Relaxed structures from a DFT study of CHOH adsorbed on Sc/Si-terminated ScSi(010) (axes c < a < b)

They can include metastable forms and reference structures, such as a clean host or a free molecule. Learned potentials proposed many of the starting structures, and made any amorphous part.

A slab (CH2OSc32Si32), relaxed in rev-vdW-DF2 with the first 32 atoms held:
68
Lattice="10.8048 0 0 -0.896 10.7675 0 0 0 25" pbc="T T F"
Sc 0.619 0.673 6
Sc 6.022 0.673 6
Sc 3.096 3.365 6
Sc 8.499 3.365 6
Sc 0.171 6.057 6
Sc 5.574 6.057 6
Sc 2.648 8.749 6
Sc 8.051 8.749 6
Si 3.321 0.673 6.562
Si 8.723 0.673 6.562
Si 0.395 3.365 6.562
Si 5.798 3.365 6.562
Si 2.873 6.057 6.562
Si 8.275 6.057 6.562
Si -0.053 8.749 6.562
Si 5.35 8.749 6.562
Si 4.559 2.019 8.182
Si 9.961 2.019 8.182
Si 1.634 4.711 8.182
Si 7.036 4.711 8.182
Si 4.111 7.403 8.182
Si 9.514 7.403 8.182
Si 1.186 10.095 8.182
Si 6.588 10.095 8.182
Sc 1.858 2.019 8.744
Sc 7.26 2.019 8.744
Sc 4.335 4.711 8.744
Sc 9.738 4.711 8.744
Sc 1.41 7.403 8.744
Sc 6.812 7.403 8.744
Sc 3.887 10.095 8.744
Sc 9.289 10.095 8.744
Sc 4.543 2.007 10.928
Sc 1.647 4.72 10.929
Sc 4.113 7.378 10.936
Sc 9.52 7.422 10.928
Sc 1.163 10.098 10.938
Sc 6.574 10.073 10.928
Sc 9.947 2.035 10.97
Sc 7.054 4.689 10.97
Si 1.847 2.021 11.5
Si 7.266 2.015 11.517
Si 4.348 4.693 11.519
Si 9.754 4.73 11.459
Si 1.41 7.407 11.488
Si 6.813 7.389 11.498
Si 3.86 10.069 11.455
Si 9.269 10.105 11.517
Si 5.958 0.621 13.052
Si 0.175 6.062 13.135
Si 2.641 8.743 13.15
Si 0.606 0.678 13.179
Si 3.099 3.356 13.159
Si 8.531 3.366 13.228
Si 5.579 6.039 13.172
Si 8.039 8.752 13.153
Sc 3.307 0.664 13.571
Sc 0.4 3.385 13.57
Sc 8.29 6.048 13.563
Sc 2.87 6.058 13.573
Sc -0.054 8.744 13.575
Sc 5.336 8.73 13.562
Sc 8.687 0.723 13.683
Sc 5.85 3.307 13.688
C 7.597 2.601 15.002
H 6.835 0.785 15.425
O 7.718 1.198 15.566
H 8.24 3.168 15.694

A slab (CH2OSc32Si32), relaxed in rev-vdW-DF2 with the first 32 atoms held:
68
Lattice="10.8048 0 0 -0.896 10.7675 0 0 0 25" pbc="T T F"
Sc 0.619 0.673 6
Sc 6.022 0.673 6
Sc 3.096 3.365 6
Sc 8.499 3.365 6
Sc 0.171 6.057 6
Sc 5.574 6.057 6
Sc 2.648 8.749 6
Sc 8.051 8.749 6
Si 3.321 0.673 6.562
Si 8.723 0.673 6.562
Si 0.395 3.365 6.562
Si 5.798 3.365 6.562
Si 2.873 6.057 6.562
Si 8.275 6.057 6.562
Si -0.053 8.749 6.562
Si 5.35 8.749 6.562
Si 4.559 2.019 8.182
Si 9.961 2.019 8.182
Si 1.634 4.711 8.182
Si 7.036 4.711 8.182
Si 4.111 7.403 8.182
Si 9.514 7.403 8.182
Si 1.186 10.095 8.182
Si 6.588 10.095 8.182
Sc 1.858 2.019 8.744
Sc 7.26 2.019 8.744
Sc 4.335 4.711 8.744
Sc 9.738 4.711 8.744
Sc 1.41 7.403 8.744
Sc 6.812 7.403 8.744
Sc 3.887 10.095 8.744
Sc 9.289 10.095 8.744
Sc 4.545 2.032 10.925
Sc 1.633 4.711 10.937
Sc 7.034 4.714 10.939
Sc 9.53 7.385 10.916
Sc 1.184 10.095 10.933
Sc 6.586 10.094 10.943
Sc 9.951 2.003 10.953
Sc 4.121 7.411 10.955
Si 1.838 2.016 11.5
Si 7.261 2.025 11.496
Si 4.334 4.728 11.501
Si 9.736 4.689 11.501
Si 1.429 7.405 11.503
Si 6.818 7.408 11.511
Si 3.876 10.091 11.497
Si 9.289 10.08 11.496
Si 5.967 0.728 13.059
Si 8.109 8.699 13.095
Si 0.583 0.664 13.159
Si 8.492 3.336 13.171
Si 3.084 3.373 13.157
Si 0.184 6.044 13.152
Si 5.579 6.086 13.17
Si 2.668 8.756 13.165
Sc 3.288 0.684 13.564
Sc 0.387 3.353 13.594
Sc 5.78 3.386 13.576
Sc 8.295 6.04 13.572
Sc 2.878 6.062 13.595
Sc -0.044 8.732 13.574
Sc 8.603 0.528 13.79
Sc 5.473 8.867 13.79
C 6.822 9.966 15.323
H 4.98 10.657 15.621
O 5.443 9.815 15.823
H 7.364 9.167 15.861

A slab (CH2OSc32Si32), relaxed in rev-vdW-DF2 with the first 32 atoms held:
68
Lattice="10.8048 0 0 -0.896 10.7675 0 0 0 25" pbc="T T F"
Sc 0.619 0.673 6
Sc 6.022 0.673 6
Sc 3.096 3.365 6
Sc 8.499 3.365 6
Sc 0.171 6.057 6
Sc 5.574 6.057 6
Sc 2.648 8.749 6
Sc 8.051 8.749 6
Si 3.321 0.673 6.562
Si 8.723 0.673 6.562
Si 0.395 3.365 6.562
Si 5.798 3.365 6.562
Si 2.873 6.057 6.562
Si 8.275 6.057 6.562
Si -0.053 8.749 6.562
Si 5.35 8.749 6.562
Si 4.559 2.019 8.182
Si 9.961 2.019 8.182
Si 1.634 4.711 8.182
Si 7.036 4.711 8.182
Si 4.111 7.403 8.182
Si 9.514 7.403 8.182
Si 1.186 10.095 8.182
Si 6.588 10.095 8.182
Sc 1.858 2.019 8.744
Sc 7.26 2.019 8.744
Sc 4.335 4.711 8.744
Sc 9.738 4.711 8.744
Sc 1.41 7.403 8.744
Sc 6.812 7.403 8.744
Sc 3.887 10.095 8.744
Sc 9.289 10.095 8.744
Sc 4.565 2.02 10.942
Sc 9.964 2.034 10.936
Sc 1.631 4.718 10.939
Sc 7.033 4.686 10.94
Sc 4.102 7.404 10.94
Sc 9.515 7.404 10.939
Sc 1.206 10.106 10.938
Sc 6.585 10.093 10.95
Si 1.862 2.027 11.495
Si 7.265 2.01 11.496
Si 4.332 4.71 11.492
Si 9.733 4.714 11.498
Si 1.407 7.411 11.501
Si 6.803 7.364 11.486
Si 3.892 10.096 11.498
Si 9.331 10.125 11.475
Si 8.053 8.753 13.012
Si 0.171 6.058 13.135
Si 0.627 0.686 13.154
Si 6.025 0.673 13.176
Si 3.097 3.369 13.158
Si 8.499 3.359 13.159
Si 5.555 6.048 13.154
Si 2.643 8.755 13.166
Sc 3.325 0.679 13.578
Sc 8.732 0.686 13.565
Sc 0.399 3.373 13.574
Sc 5.802 3.365 13.577
Sc 2.865 6.057 13.575
Sc 8.255 6.098 13.62
Sc 5.33 8.739 13.57
Sc -0.071 8.764 13.635
C 8.244 8.033 14.838
H 7.481 8.435 15.54
O 9.585 8.487 15.479
H 9.88 7.716 16

A slab (CH2OSc32Si32), relaxed in rev-vdW-DF2 with the first 32 atoms held:
68
Lattice="10.8048 0 0 -0.896 10.7675 0 0 0 25" pbc="T T F"
Sc 0.619 0.673 6
Sc 6.022 0.673 6
Sc 3.096 3.365 6
Sc 8.499 3.365 6
Sc 0.171 6.057 6
Sc 5.574 6.057 6
Sc 2.648 8.749 6
Sc 8.051 8.749 6
Si 3.321 0.673 6.562
Si 8.723 0.673 6.562
Si 0.395 3.365 6.562
Si 5.798 3.365 6.562
Si 2.873 6.057 6.562
Si 8.275 6.057 6.562
Si -0.053 8.749 6.562
Si 5.35 8.749 6.562
Si 4.559 2.019 8.182
Si 9.961 2.019 8.182
Si 1.634 4.711 8.182
Si 7.036 4.711 8.182
Si 4.111 7.403 8.182
Si 9.514 7.403 8.182
Si 1.186 10.095 8.182
Si 6.588 10.095 8.182
Sc 1.858 2.019 8.744
Sc 7.26 2.019 8.744
Sc 4.335 4.711 8.744
Sc 9.738 4.711 8.744
Sc 1.41 7.403 8.744
Sc 6.812 7.403 8.744
Sc 3.887 10.095 8.744
Sc 9.289 10.095 8.744
Sc 4.557 2.015 10.93
Sc 9.948 2.016 10.935
Sc 1.638 4.707 10.944
Sc 7.045 4.709 10.939
Sc 4.091 7.398 10.949
Sc 9.49 7.416 10.917
Sc 1.187 10.085 10.933
Sc 6.584 10.093 10.936
Si 1.846 2.004 11.489
Si 7.256 2.016 11.489
Si 4.344 4.715 11.491
Si 9.76 4.719 11.544
Si 1.393 7.38 11.516
Si 6.795 7.398 11.492
Si 3.881 10.088 11.497
Si 9.286 10.103 11.49
Si 3.122 3.345 13.083
Si 2.644 8.744 13.15
Si 8.04 8.752 13.142
Si 0.616 0.671 13.152
Si 6.018 0.671 13.157
Si 8.489 3.362 13.156
Si 0.175 6.049 13.242
Si 5.565 6.056 13.17
Sc 3.32 0.662 13.568
Sc 8.72 0.676 13.575
Sc 0.398 3.392 13.648
Sc 5.801 3.357 13.57
Sc 8.257 6.068 13.574
Sc -0.069 8.739 13.562
Sc 5.342 8.745 13.577
Sc 2.818 6.04 13.663
C 1.084 5.367 15.021
H 2.069 3.66 15.514
O 1.134 3.956 15.594
H 0.41 5.878 15.727

A slab (CH2OSc32Si32), relaxed in rev-vdW-DF2 with the first 32 atoms held:
68
Lattice="10.8048 0 0 -0.896 10.7675 0 0 0 25" pbc="T T F"
Sc 0.619 0.673 6
Sc 6.022 0.673 6
Sc 3.096 3.365 6
Sc 8.499 3.365 6
Sc 0.171 6.057 6
Sc 5.574 6.057 6
Sc 2.648 8.749 6
Sc 8.051 8.749 6
Si 3.321 0.673 6.562
Si 8.723 0.673 6.562
Si 0.395 3.365 6.562
Si 5.798 3.365 6.562
Si 2.873 6.057 6.562
Si 8.275 6.057 6.562
Si -0.053 8.749 6.562
Si 5.35 8.749 6.562
Si 4.559 2.019 8.182
Si 9.961 2.019 8.182
Si 1.634 4.711 8.182
Si 7.036 4.711 8.182
Si 4.111 7.403 8.182
Si 9.514 7.403 8.182
Si 1.186 10.095 8.182
Si 6.588 10.095 8.182
Sc 1.858 2.019 8.744
Sc 7.26 2.019 8.744
Sc 4.335 4.711 8.744
Sc 9.738 4.711 8.744
Sc 1.41 7.403 8.744
Sc 6.812 7.403 8.744
Sc 3.887 10.095 8.744
Sc 9.289 10.095 8.744
Sc 4.558 2.018 10.943
Sc 9.957 2.019 10.933
Sc 1.619 4.725 10.923
Sc 4.11 7.407 10.939
Sc 9.514 7.401 10.937
Sc 6.603 10.077 10.916
Sc 7.025 4.692 10.955
Sc 1.195 10.103 10.954
Si 1.848 2.019 11.496
Si 7.26 2.004 11.499
Si 4.332 4.715 11.494
Si 9.718 4.704 11.505
Si 1.409 7.419 11.503
Si 6.811 7.379 11.5
Si 3.892 10.1 11.513
Si 9.307 10.097 11.501
Si 6.077 0.626 13.1
Si 3.045 3.419 13.058
Si 0.636 0.679 13.16
Si 8.46 3.354 13.166
Si 5.566 6.024 13.17
Si 0.159 6.064 13.162
Si 8.063 8.735 13.152
Si 2.652 8.784 13.176
Sc 8.73 0.654 13.572
Sc 0.371 3.372 13.575
Sc 8.265 6.045 13.593
Sc 2.857 6.078 13.574
Sc 5.37 8.73 13.569
Sc -0.048 8.756 13.591
Sc 3.432 0.807 13.771
Sc 5.654 3.214 13.807
C 4.808 1.847 15.339
O 3.407 1.685 15.825
H 5.402 1.071 15.861
H 3.391 1.082 16.591
